Relaxed structures from a DFT study of Ni on Si's site paired with one Si vacancy in Ni3Si (Pm-3m)

They can include metastable forms and reference structures, such as a clean host or a free molecule. Learned potentials proposed many of the starting structures, and made any amorphous part.

A periodic cell (Ni97Si30), relaxed in r2SCAN:
127
Lattice="6.9283 6.9283 6.9283 6.9283 -6.9283 -6.9283 -6.9283 6.9283 -6.9283" pbc="T T T"
Ni 1.742 -1.725 -10.389
Si 0.054 -0.001 -10.395
Ni -1.719 1.724 -10.399
Ni 1.735 1.733 -10.395
Si -3.463 3.464 -10.369
Si 0.008 3.453 -10.391
Ni 3.465 -1.735 -8.661
Ni 1.735 -0.001 -8.662
Ni 0.005 1.731 -8.663
Ni 3.465 1.733 -8.661
Ni -1.721 3.464 -8.678
Ni 1.725 3.464 -8.656
Ni 3.465 5.186 -8.661
Si 3.465 -0.001 -6.982
Si 3.465 -3.454 -6.941
Ni 5.202 -1.738 -6.929
Si 0.008 0.003 -6.941
Ni 1.725 1.738 -6.93
Ni 5.204 1.738 -6.93
Ni -3.463 3.463 -6.931
Si -0.025 3.464 -6.93
Si 3.465 3.454 -6.94
Ni -1.719 5.202 -6.932
Ni 1.73 5.197 -6.93
Ni 5.199 5.197 -6.93
Si -6.909 6.923 -6.917
Si -3.463 6.906 -6.882
Si -0.018 6.923 -6.918
Ni 6.929 -5.193 -5.205
Ni 5.193 -3.466 -5.191
Ni 3.465 -1.733 -5.204
Ni 6.929 -1.731 -5.197
Ni 1.74 0 -5.209
Ni 5.19 0 -5.209
Ni 8.66 -0.006 -5.191
Ni 0.006 1.724 -5.19
Ni 3.465 1.733 -5.208
Ni 6.924 1.724 -5.19
Ni -1.719 3.462 -5.192
Ni 1.73 3.464 -5.197
Ni 5.199 3.464 -5.197
Ni 8.649 3.462 -5.192
Ni -3.463 5.192 -5.202
Ni 0.003 5.199 -5.195
Ni 3.465 5.196 -5.198
Ni 6.927 5.199 -5.195
Ni -5.186 6.933 -5.19
Ni -1.741 6.933 -5.191
Ni 1.728 6.928 -5.198
Ni 5.202 6.928 -5.198
Ni 3.465 8.659 -5.19
Ni 1.732 -1.725 -3.472
Ni 5.198 -1.725 -3.472
Ni 8.668 -1.743 -3.466
Si 0.001 0 -3.466
Si 3.465 -0.005 -3.462
Si 6.929 0 -3.466
Ni -1.73 1.735 -3.461
Ni 1.739 1.731 -3.466
Ni 5.19 1.731 -3.466
Ni 8.659 1.735 -3.461
Si -3.463 3.512 -3.488
Si -0.018 3.477 -3.471
Si 3.465 3.464 -3.466
Si 6.947 3.477 -3.471
Ni -1.741 5.203 -3.461
Ni 1.728 5.196 -3.466
Ni 5.202 5.196 -3.466
Si -0.052 6.928 -3.467
Si 3.465 6.93 -3.464
Ni -1.734 8.661 -3.467
Ni 1.72 8.652 -3.471
Si -3.463 10.34 -3.467
Si -0.006 10.382 -3.463
Ni 3.465 -1.717 -1.739
Ni 6.934 -1.724 -1.742
Ni 1.731 0.004 -1.731
Ni 5.199 0.004 -1.731
Ni 8.668 0 -1.735
Ni 12.118 0 -1.735
Ni 0.001 1.73 -1.736
Ni 3.465 1.726 -1.724
Ni 6.929 1.73 -1.736
Ni 10.393 1.742 -1.74
Ni -1.728 3.462 -1.733
Ni 1.737 3.464 -1.737
Ni 5.192 3.464 -1.737
Ni 8.658 3.462 -1.733
Ni 0 5.189 -1.731
Ni 3.465 5.204 -1.735
Ni 6.929 5.189 -1.731
Ni -1.734 6.927 -1.733
Ni 1.72 6.923 -1.742
Ni 5.209 6.923 -1.742
Ni 3.465 8.647 -1.747
Ni -0.003 8.659 -1.734
Ni -1.724 10.393 -1.728
Ni 1.723 10.393 -1.749
Si 10.393 -0.001 -0.002
Ni 1.73 1.733 -0.003
Ni 5.2 1.733 -0.004
Ni 8.666 1.729 -0.002
Ni 12.12 1.729 -0.002
Si 0.001 3.463 -0.002
Si 3.465 3.453 0.008
Si 6.929 3.464 -0.002
Ni 1.737 5.203 -0.003
Ni 5.193 5.203 -0.003
Ni 8.656 5.19 0
Si -0.006 6.931 -0.012
Si 3.465 6.953 -0.001
Ni 1.723 8.645 -0.001
Ni 5.207 8.645 -0.001
Si 0.026 10.392 -0.002
Ni 1.72 12.13 -0.003
Ni 3.465 1.732 1.727
Ni 6.928 1.735 1.723
Ni 1.728 3.465 1.724
Ni 5.202 3.465 1.724
Ni 8.665 3.462 1.737
Ni 3.465 5.19 1.73
Ni 6.929 5.197 1.732
Ni 5.198 6.922 1.738
Ni 3.465 8.655 1.745
Ni 5.19 5.185 3.462
Si 3.465 6.932 3.458
Ni 6.924 5.204 5.186

A periodic cell (Ni97Si30), relaxed in r2SCAN:
127
Lattice="6.9283 6.9283 6.9283 6.9283 -6.9283 -6.9283 -6.9283 6.9283 -6.9283" pbc="T T T"
Ni 1.725 0.002 -12.126
Ni 1.732 -1.732 -10.387
Si 0.012 -0.012 -10.393
Ni -1.728 1.728 -10.401
Ni 1.738 1.725 -10.393
Si -3.463 3.464 -10.373
Si -0.002 3.464 -10.39
Ni 5.196 -3.465 -8.659
Ni 3.465 -1.733 -8.659
Ni 1.731 0 -8.654
Ni 5.199 0 -8.654
Ni 0.005 1.731 -8.668
Ni 3.465 1.725 -8.663
Ni -1.723 3.463 -8.673
Ni 1.733 3.464 -8.664
Si 3.465 -3.465 -6.979
Ni 5.202 -5.202 -6.926
Ni 1.728 -1.728 -6.926
Ni 5.202 -1.728 -6.926
Si -0.005 0.006 -6.929
Si 3.465 -0.01 -6.939
Ni -1.723 1.724 -6.932
Ni 1.733 1.738 -6.929
Ni 5.197 1.738 -6.929
Ni -3.463 3.463 -6.899
Si -0.038 3.464 -6.917
Si 3.465 3.463 -6.93
Ni -5.203 5.204 -6.932
Ni -1.723 5.203 -6.932
Ni 1.733 5.189 -6.929
Ni 5.197 5.189 -6.929
Si -6.921 6.921 -6.929
Si -3.463 6.889 -6.917
Si -0.005 6.921 -6.929
Ni 6.931 -5.191 -5.197
Ni 5.193 -3.465 -5.202
Ni 3.465 -1.736 -5.203
Ni 6.931 -1.738 -5.197
Ni 1.738 0.002 -5.197
Ni 5.192 0.002 -5.197
Ni 8.654 -0.003 -5.198
Ni 0.004 1.724 -5.198
Ni 3.465 1.739 -5.194
Ni 6.927 1.724 -5.198
Ni -1.731 3.463 -5.185
Ni 1.719 3.464 -5.196
Ni 5.211 3.463 -5.196
Ni 8.662 3.463 -5.185
Ni -3.463 5.196 -5.185
Ni 0.004 5.203 -5.198
Ni 3.465 5.188 -5.194
Ni 6.927 5.203 -5.198
Ni -1.724 6.93 -5.198
Ni 1.738 6.926 -5.197
Ni 5.192 6.926 -5.197
Ni -3.463 8.646 -5.196
Ni 1.73 -1.73 -3.473
Ni 5.2 -1.73 -3.473
Ni 8.667 -1.726 -3.465
Si -0.01 0.011 -3.465
Si 3.465 -0.004 -3.462
Si 6.94 0.011 -3.465
Ni -1.73 1.731 -3.458
Ni 1.726 1.737 -3.465
Ni 5.204 1.737 -3.465
Ni 8.661 1.731 -3.458
Si -0.057 3.464 -3.47
Si 3.465 3.464 -3.465
Si 6.987 3.464 -3.47
Ni -1.73 5.196 -3.458
Ni 1.726 5.19 -3.465
Ni 5.204 5.19 -3.465
Si -3.463 6.87 -3.47
Si -0.01 6.917 -3.465
Si 3.465 6.931 -3.462
Ni -1.737 8.653 -3.465
Ni 1.73 8.656 -3.473
Si 0.004 10.392 -3.462
Ni 3.465 -1.724 -1.745
Ni 6.933 -1.732 -1.74
Ni 10.393 -1.726 -1.734
Ni 1.732 0.003 -1.74
Ni 5.198 0.004 -1.74
Ni 8.659 -0.002 -1.726
Ni 12.128 -0.002 -1.726
Ni 0.002 1.729 -1.726
Ni 3.465 1.732 -1.736
Ni 6.928 1.729 -1.726
Ni 10.393 1.733 -1.731
Ni 1.726 3.464 -1.734
Ni 5.204 3.463 -1.734
Ni 8.662 3.464 -1.731
Ni 0.002 5.198 -1.726
Ni 3.465 5.195 -1.736
Ni 6.928 5.198 -1.726
Ni 1.732 6.924 -1.74
Ni 5.198 6.924 -1.74
Ni -0.003 8.659 -1.74
Ni 3.465 8.651 -1.745
Ni -1.732 10.392 -1.736
Ni 1.725 10.392 -1.745
Si 10.393 0.008 -0.01
Ni 1.739 1.732 -0.001
Ni 5.191 1.731 -0.001
Ni 8.657 1.727 0.002
Si -0.008 3.464 -0.011
Si 3.465 3.464 -0.002
Si 6.938 3.464 -0.01
Ni 1.739 5.196 -0.001
Ni 5.191 5.196 -0.001
Si 0.007 6.934 -0.001
Si 3.465 6.966 0.011
Ni 1.725 8.652 -0.004
Si 0.04 10.392 0.011
Ni 6.927 1.737 1.731
Ni 10.393 1.735 1.726
Ni 1.74 3.464 1.734
Ni 5.19 3.463 1.734
Ni 8.665 3.464 1.726
Ni 3.465 5.21 1.732
Ni 6.927 5.19 1.731
Ni 5.205 6.925 1.731
Ni 3.465 8.659 1.744
Si 3.465 3.464 3.464
Ni 5.192 5.202 3.463
Si 3.465 6.986 3.459
Ni 6.925 5.196 5.189

A periodic cell (Ni97Si30), relaxed in r2SCAN:
127
Lattice="6.9283 6.9283 6.9283 6.9283 -6.9283 -6.9283 -6.9283 6.9283 -6.9283" pbc="T T T"
Ni 0.026 1.69 -12.124
Ni 1.761 -1.719 -10.379
Si 0.085 -0.006 -10.4
Ni -1.713 1.724 -10.403
Ni 1.757 1.731 -10.393
Si 3.465 3.432 -10.382
Si 0.011 3.451 -10.393
Ni 1.737 0.008 -8.654
Ni 5.193 0.008 -8.654
Ni 0.008 1.741 -8.671
Ni -1.735 3.462 -8.672
Ni 1.727 3.471 -8.655
Ni -0.011 5.191 -8.653
Ni 5.199 -3.476 -8.644
Ni 3.465 -1.724 -8.636
Ni 3.465 1.738 -8.647
Si 3.465 -3.465 -6.957
Si 3.465 0.002 -6.978
Ni 5.215 -5.211 -6.917
Ni 5.202 -1.735 -6.921
Si 0.013 0.002 -6.944
Ni 1.719 1.749 -6.927
Ni 5.212 1.749 -6.927
Si -0.043 3.469 -6.926
Si 3.465 3.461 -6.937
Ni -5.137 5.22 -6.925
Ni -1.789 5.219 -6.925
Ni 1.729 5.194 -6.923
Ni 5.201 5.194 -6.923
Si -6.888 6.919 -6.913
Si -0.038 6.919 -6.914
Si 3.465 6.925 -6.925
Ni 5.216 -3.474 -5.196
Ni 8.623 -3.452 -5.206
Ni 3.465 -1.755 -5.202
Ni 6.926 -1.713 -5.202
Ni 1.762 0.006 -5.209
Ni 5.169 0.006 -5.209
Ni 0.002 1.703 -5.193
Ni 6.929 1.703 -5.193
Ni 3.465 1.764 -5.209
Ni -1.707 3.451 -5.197
Ni 1.693 3.473 -5.195
Ni 5.237 3.473 -5.195
Ni 8.638 3.451 -5.197
Ni -0.025 5.241 -5.211
Ni 3.465 5.177 -5.189
Ni 6.956 5.241 -5.211
Ni -5.039 6.918 -5.19
Ni -1.887 6.918 -5.19
Ni 1.743 6.923 -5.193
Ni 5.188 6.923 -5.193
Ni -0.024 8.618 -5.196
Si -3.463 5.105 -5.109
Ni 5.207 -1.73 -3.478
Ni 8.66 -1.738 -3.46
Si 3.465 -0.001 -3.475
Si 6.932 -0.001 -3.469
Ni 1.731 1.739 -3.472
Ni 5.199 1.739 -3.472
Ni 8.654 1.71 -3.456
Si -0.051 3.477 -3.469
Si 3.465 3.479 -3.48
Si 6.982 3.477 -3.469
Ni 10.394 3.458 -3.455
Ni -1.759 5.209 -3.451
Ni 1.704 5.196 -3.471
Ni 5.227 5.196 -3.471
Si -0.082 6.922 -3.472
Si 3.465 6.93 -3.468
Ni -1.754 8.659 -3.465
Ni 1.715 8.653 -3.475
Si -0.008 10.379 -3.465
Si 3.465 10.382 -3.452
Ni 3.465 -1.718 -1.768
Ni 3.465 1.75 -1.752
Ni 3.465 5.212 -1.755
Ni 1.707 6.923 -1.753
Ni 5.223 6.923 -1.753
Ni 3.465 8.632 -1.754
Ni 10.394 -1.729 -1.731
Ni 1.73 0.007 -1.744
Ni 5.2 0.007 -1.744
Ni 8.644 -0.011 -1.722
Ni 0.007 1.733 -1.734
Ni 6.924 1.733 -1.734
Ni 10.393 1.697 -1.701
Ni 1.733 3.47 -1.741
Ni 5.197 3.47 -1.741
Ni 8.66 3.453 -1.716
Ni -0.006 5.186 -1.723
Ni 6.937 5.186 -1.723
Ni -0.006 8.67 -1.742
Ni -1.724 10.399 -1.727
Ni 1.738 10.39 -1.744
Ni 0.013 12.119 -1.725
Si 3.465 0.075 -0.061
Ni 1.732 1.736 -0.005
Ni 5.199 1.736 -0.005
Ni 8.644 1.717 0.011
Si -0.005 3.465 -0.005
Si 3.465 3.476 -0.006
Si 6.935 3.465 -0.005
Ni 1.745 5.206 -0.01
Ni 5.185 5.206 -0.01
Ni 8.657 5.193 0.008
Si -0.011 6.93 -0.016
Si 3.465 6.95 -0.006
Ni 1.72 8.637 -0.009
Ni 5.21 8.637 -0.009
Si 0.046 10.397 0.003
Ni 3.465 10.38 0.02
Ni 10.393 1.743 1.731
Ni 3.465 1.815 1.722
Ni 5.236 3.476 1.722
Ni 8.642 3.455 1.733
Ni 3.465 5.174 1.738
Ni 6.932 5.216 1.726
Ni 1.74 6.912 1.732
Ni 5.191 6.912 1.732
Ni 3.465 8.628 1.732
Ni 5.199 5.191 3.468
Ni 8.652 5.199 3.45
Si 3.465 6.946 3.466
Si 6.927 6.927 3.459
Ni 5.205 8.638 3.472
Ni 5.215 6.917 5.207

A periodic cell (Ni97Si30), relaxed in r2SCAN:
127
Lattice="6.9283 6.9283 6.9283 6.9283 -6.9283 -6.9283 -6.9283 6.9283 -6.9283" pbc="T T T"
Ni 0.01 1.72 -12.126
Ni 1.754 -1.714 -10.402
Si 0.011 -0.008 -10.401
Si 3.465 -0.036 -10.39
Ni -1.722 1.727 -10.4
Ni 1.736 1.72 -10.395
Si -0.005 3.461 -10.388
Ni 5.193 -3.464 -8.66
Ni 3.465 -1.723 -8.657
Ni 1.725 0.002 -8.654
Ni 0.003 1.735 -8.665
Ni 3.465 1.723 -8.663
Ni -1.735 3.464 -8.662
Ni 1.735 3.462 -8.664
Ni -0.001 5.189 -8.666
Ni 5.207 -5.201 -6.923
Ni 1.73 -1.73 -6.923
Ni 5.2 -1.73 -6.923
Si 3.465 -0.004 -6.933
Ni -1.727 1.726 -6.932
Ni 1.73 1.738 -6.929
Ni 5.2 1.738 -6.929
Ni -3.463 3.505 -6.863
Si -0.034 3.469 -6.927
Si 3.465 3.466 -6.926
Ni -5.174 5.215 -6.921
Ni -1.752 5.215 -6.921
Ni 1.727 5.189 -6.928
Ni 5.203 5.189 -6.928
Si -6.918 6.92 -6.922
Si -3.463 6.892 -6.933
Si -0.008 6.92 -6.922
Ni 5.197 -3.466 -5.197
Ni 8.656 -3.467 -5.197
Ni 3.465 -1.734 -5.197
Ni 6.93 -1.736 -5.197
Ni 1.739 0.004 -5.197
Ni 5.191 0.004 -5.197
Ni 0.001 1.72 -5.197
Ni 3.465 1.745 -5.197
Ni 6.93 1.72 -5.197
Ni -1.715 3.476 -5.197
Ni 1.708 3.467 -5.197
Ni 5.223 3.467 -5.197
Ni 8.646 3.476 -5.197
Ni -0.014 5.223 -5.197
Ni 3.465 5.183 -5.197
Ni 6.945 5.223 -5.197
Ni -5.122 6.908 -5.197
Ni -1.804 6.907 -5.197
Ni 1.745 6.922 -5.197
Ni 5.185 6.923 -5.197
Ni -0.008 8.648 -5.197
Ni 1.73 -1.73 -3.472
Ni 5.2 -1.73 -3.472
Ni 8.666 -1.733 -3.464
Si 3.465 -0.004 -3.461
Si 6.936 0.003 -3.467
Ni -1.727 1.726 -3.463
Ni 1.731 1.738 -3.466
Ni 5.2 1.738 -3.466
Ni 8.658 1.726 -3.463
Ni -3.463 3.505 -3.532
Si -0.034 3.469 -3.468
Si 3.465 3.466 -3.469
Si 6.965 3.469 -3.468
Ni -1.752 5.215 -3.473
Ni 1.727 5.189 -3.466
Ni 5.203 5.189 -3.467
Si -0.008 6.92 -3.473
Si 3.465 6.937 -3.453
Ni -1.734 8.648 -3.467
Ni 1.724 8.656 -3.472
Si 0.007 10.389 -3.46
Si 3.465 10.389 -3.443
Ni 3.465 -1.723 -1.738
Ni 10.393 -1.728 -1.731
Ni 1.725 0.001 -1.741
Ni 5.205 0.001 -1.741
Ni 8.65 -0.007 -1.728
Ni 0.003 1.735 -1.73
Ni 3.465 1.724 -1.732
Ni 6.928 1.735 -1.73
Ni 10.393 1.72 -1.724
Ni 1.735 3.462 -1.73
Ni 5.195 3.462 -1.73
Ni 8.666 3.464 -1.732
Ni -0.001 5.189 -1.729
Ni 3.465 5.2 -1.736
Ni 6.931 5.189 -1.729
Ni -1.723 6.93 -1.725
Ni 1.722 6.922 -1.739
Ni 5.208 6.922 -1.739
Ni 3.465 8.648 -1.742
Ni -0.001 8.663 -1.737
Ni -1.733 10.39 -1.736
Ni 1.737 10.392 -1.734
Ni 0.003 12.117 -1.737
Si 10.393 0.009 -0.013
Ni 1.736 1.72 0
Ni 5.194 1.72 0
Ni 8.652 1.727 0.006
Si -0.005 3.461 -0.007
Si 3.465 3.461 0.001
Si 6.935 3.461 -0.007
Si 10.393 3.461 -0.024
Ni 1.738 5.196 -0.002
Ni 5.193 5.196 -0.002
Si 0.008 6.931 0
Si 6.923 6.931 0
Si 3.465 6.956 -0.001
Ni 1.729 8.655 -0.004
Si 0.036 10.398 0.002
Ni 3.465 1.735 1.731
Ni 10.393 1.736 1.731
Ni 5.203 3.461 1.731
Ni 8.662 3.462 1.731
Ni 3.465 5.196 1.731
Ni 6.928 5.192 1.731
Ni 1.732 6.919 1.731
Ni 5.199 6.919 1.731
Ni 3.465 8.653 1.731
Si 3.465 3.461 3.461
Ni 5.193 5.195 3.464
Si 6.923 6.931 3.462
Si 3.465 6.955 3.462
Ni 5.208 6.922 5.201

A periodic cell (Ni97Si30), relaxed in r2SCAN:
127
Lattice="6.9283 6.9283 6.9283 6.9283 -6.9283 -6.9283 -6.9283 6.9283 -6.9283" pbc="T T T"
Ni 0.029 1.655 -12.125
Ni 1.717 -1.702 -10.413
Si 0.049 -0.001 -10.399
Ni -1.717 1.724 -10.4
Ni 1.727 1.725 -10.405
Si 3.463 3.436 -10.392
Si 0.004 3.453 -10.398
Ni 1.722 0.008 -8.658
Ni 0.002 1.741 -8.666
Ni 3.466 1.738 -8.652
Ni -1.735 3.463 -8.673
Ni -0.004 5.188 -8.656
Ni 5.2 -3.471 -8.646
Ni 3.462 -1.72 -8.64
Ni 5.21 0.006 -8.643
Ni 1.729 3.466 -8.649
Si 3.463 -3.464 -6.954
Si 3.468 0.001 -6.955
Ni 5.212 -5.201 -6.919
Ni 1.732 -1.727 -6.919
Ni 5.197 -1.742 -6.915
Si -0.001 0.003 -6.932
Ni 1.722 1.736 -6.925
Ni 5.212 1.752 -6.926
Si -0.038 3.467 -6.925
Si 3.465 3.459 -6.935
Ni -1.777 5.21 -6.934
Ni 1.74 5.199 -6.929
Ni 5.185 5.189 -6.924
Si -0.017 6.919 -6.925
Si 3.465 6.926 -6.929
Ni -5.074 5.342 -6.845
Ni 5.21 -3.475 -5.192
Ni 8.637 -3.484 -5.217
Ni 3.464 -1.745 -5.191
Ni 6.932 -1.729 -5.205
Ni 1.751 0.002 -5.196
Ni 5.182 0.003 -5.206
Ni 0.003 1.709 -5.192
Ni 3.466 1.749 -5.205
Ni 6.932 1.712 -5.195
Ni -1.71 3.454 -5.197
Ni 1.707 3.468 -5.202
Ni 5.227 3.472 -5.194
Ni 8.628 3.48 -5.209
Ni -0.004 5.226 -5.219
Ni 3.463 5.18 -5.185
Ni 6.947 5.273 -5.229
Ni -1.807 6.923 -5.229
Ni 1.745 6.927 -5.191
Ni 5.181 6.926 -5.197
Ni -0.007 8.638 -5.192
Si -3.439 5.107 -5.106
Ni 8.659 -1.752 -3.466
Ni 5.212 -1.729 -3.477
Si 0 0.001 -3.464
Si 3.465 0 -3.472
Si 6.939 -0.001 -3.474
Ni 1.732 1.747 -3.47
Ni 5.202 1.738 -3.473
Ni 8.655 1.722 -3.462
Si -0.041 3.471 -3.47
Si 3.467 3.478 -3.479
Si 6.97 3.475 -3.479
Ni 10.387 3.463 -3.46
Ni 1.709 5.191 -3.468
Ni 5.225 5.2 -3.473
Ni -3.513 6.904 -3.513
Si -0.038 6.925 -3.465
Si 3.465 6.931 -3.463
Ni -1.744 8.654 -3.471
Ni 1.728 8.661 -3.468
Si 0.004 10.388 -3.459
Ni -1.714 5.208 -3.45
Si 3.465 10.388 -3.445
Ni 3.465 -1.712 -1.769
Ni 1.731 0.009 -1.751
Ni 3.468 1.753 -1.751
Ni 3.465 5.202 -1.751
Ni 10.395 -1.732 -1.744
Ni 5.209 0.008 -1.745
Ni 8.649 -0.011 -1.733
Ni 0.006 1.738 -1.73
Ni 6.93 1.737 -1.738
Ni 10.394 1.702 -1.707
Ni 1.734 3.461 -1.728
Ni 5.203 3.471 -1.746
Ni 8.658 3.46 -1.717
Ni 0.005 5.183 -1.711
Ni 6.935 5.192 -1.726
Ni 1.718 6.922 -1.748
Ni 5.213 6.922 -1.745
Ni 3.464 8.64 -1.746
Ni 0.003 8.674 -1.741
Ni -1.719 10.398 -1.733
Ni 1.736 10.403 -1.721
Ni 0.026 12.122 -1.681
Si 3.495 0.085 -0.072
Si 0.004 -0.001 -0.003
Ni 1.731 1.665 0.012
Ni 8.648 1.718 0.005
Ni 5.208 1.752 -0.009
Si 0.004 3.455 0.003
Si 3.458 3.463 0.001
Si 6.939 3.469 -0.002
Ni 1.752 5.202 -0.002
Ni 5.184 5.193 -0.007
Si -0.006 6.929 -0.011
Si 3.466 6.951 -0.001
Ni 1.72 8.639 -0.004
Ni 5.206 8.647 -0.006
Si 0.05 10.408 0.012
Ni 3.454 10.396 0.021
Ni 3.447 1.746 1.707
Ni 10.393 1.746 1.729
Ni 5.218 3.468 1.736
Ni 8.652 3.459 1.729
Ni 3.467 5.177 1.745
Ni 6.929 5.205 1.722
Ni 1.735 6.911 1.736
Ni 5.195 6.913 1.731
Ni 3.463 8.633 1.732
Ni 5.216 5.194 3.474
Ni 8.64 5.191 3.457
Si 3.463 6.948 3.462
Ni 5.204 8.641 3.472
Ni 5.214 6.917 5.207

A periodic cell (Ni97Si30), relaxed in r2SCAN:
127
Lattice="6.9283 6.9283 6.9283 6.9283 -6.9283 -6.9283 -6.9283 6.9283 -6.9283" pbc="T T T"
Ni 0.014 1.717 -12.126
Si 0.051 -0.012 -10.399
Ni 3.465 -0.027 -10.377
Ni -1.721 1.727 -10.403
Ni 1.735 1.739 -10.395
Si 0.001 3.462 -10.393
Si 3.465 3.452 -10.389
Ni 5.194 -3.476 -8.654
Ni 0.001 1.738 -8.669
Ni -1.733 3.464 -8.67
Ni 1.723 3.472 -8.658
Ni 3.465 -1.747 -8.64
Ni 1.723 0.004 -8.646
Ni 5.207 0.004 -8.646
Ni 3.465 1.749 -8.64
Ni -0.011 5.195 -8.648
Si 3.466 -0.006 -6.963
Ni 5.21 -5.209 -6.923
Ni 5.203 -1.734 -6.922
Si 0.001 0.003 -6.934
Ni 1.721 1.747 -6.925
Ni 5.21 1.747 -6.925
Si -0.049 3.468 -6.919
Si 3.465 3.464 -6.932
Ni -5.129 5.212 -6.921
Ni -1.797 5.212 -6.921
Ni 1.736 5.192 -6.926
Ni 5.195 5.192 -6.926
Si -6.902 6.917 -6.92
Si -0.023 6.917 -6.92
Ni 5.203 -3.471 -5.202
Ni 8.649 -3.452 -5.202
Ni 3.465 -1.745 -5.202
Ni 6.93 -1.728 -5.203
Ni 1.749 0.004 -5.205
Ni 5.182 0.004 -5.205
Ni 8.656 -0.009 -5.197
Ni -0.001 1.718 -5.196
Ni 6.932 1.718 -5.196
Ni 3.466 1.75 -5.203
Ni -1.745 3.448 -5.181
Ni 1.707 3.468 -5.195
Ni 5.224 3.468 -5.195
Ni -0.015 5.213 -5.215
Ni 3.465 5.186 -5.188
Ni 6.945 5.213 -5.215
Ni -5.129 6.919 -5.214
Ni -1.797 6.918 -5.214
Ni 1.736 6.923 -5.195
Ni 5.195 6.923 -5.195
Ni -0.011 8.646 -5.198
Si -3.463 5.053 -5.055
Ni 5.21 -1.729 -3.478
Ni 8.657 -1.729 -3.46
Si -0.011 0.01 -3.47
Si 3.465 0 -3.475
Si 6.942 0.01 -3.47
Si 10.394 0.046 -3.461
Ni 1.726 1.738 -3.471
Ni 5.205 1.737 -3.471
Ni 8.666 1.724 -3.455
Si -0.066 3.467 -3.47
Si 3.465 3.476 -3.479
Si 6.997 3.467 -3.47
Ni -1.746 5.178 -3.451
Ni 1.707 5.193 -3.471
Ni 5.224 5.193 -3.471
Ni 8.676 5.179 -3.45
Si -0.049 6.916 -3.471
Si 3.465 6.93 -3.466
Ni -1.733 8.667 -3.467
Ni 1.723 8.655 -3.475
Si 0.001 10.39 -3.464
Si 3.465 10.386 -3.454
Ni 3.465 -1.722 -1.772
Ni 3.465 1.751 -1.753
Ni 3.465 5.2 -1.753
Ni 3.465 8.638 -1.752
Ni 10.394 -1.727 -1.737
Ni 1.732 0.005 -1.743
Ni 5.199 0.005 -1.742
Ni 8.649 -0.007 -1.722
Ni 0.003 1.729 -1.732
Ni 6.928 1.729 -1.732
Ni 10.394 1.72 -1.723
Ni 1.726 3.468 -1.74
Ni 5.205 3.468 -1.74
Ni 8.666 3.453 -1.726
Ni -0.001 5.194 -1.721
Ni 6.931 5.194 -1.721
Ni 1.721 6.923 -1.749
Ni 5.21 6.923 -1.749
Ni 0.001 8.666 -1.741
Ni -1.72 10.401 -1.73
Ni 1.735 10.392 -1.742
Ni 0.014 12.123 -1.72
Si 3.465 0.059 -0.061
Si 10.394 0.006 -0.009
Ni 1.732 1.74 -0.007
Ni 5.199 1.74 -0.007
Ni 8.649 1.719 0.005
Si -0.011 3.467 -0.013
Si 3.465 3.473 -0.002
Si 6.942 3.467 -0.013
Si 10.393 3.459 -0.048
Ni 1.749 5.202 -0.007
Ni 5.182 5.202 -0.007
Ni 8.656 5.195 0.006
Si 0.001 6.931 -0.006
Si 3.466 6.96 0.003
Ni 1.723 8.644 -0.006
Ni 5.208 8.644 -0.006
Si 0.052 10.397 0.01
Ni 3.466 10.375 0.024
Ni 10.394 1.735 1.725
Ni 3.466 1.77 1.719
Ni 5.21 3.476 1.727
Ni 8.656 3.457 1.726
Ni 3.465 5.199 1.742
Ni 6.93 5.201 1.725
Ni 5.203 6.92 1.731
Ni 3.465 8.637 1.745
Ni 1.748 10.376 1.747
Ni 8.649 5.199 3.45
Ni 5.203 5.199 3.469
Ni 5.194 8.652 3.473
Ni 5.21 6.921 5.206
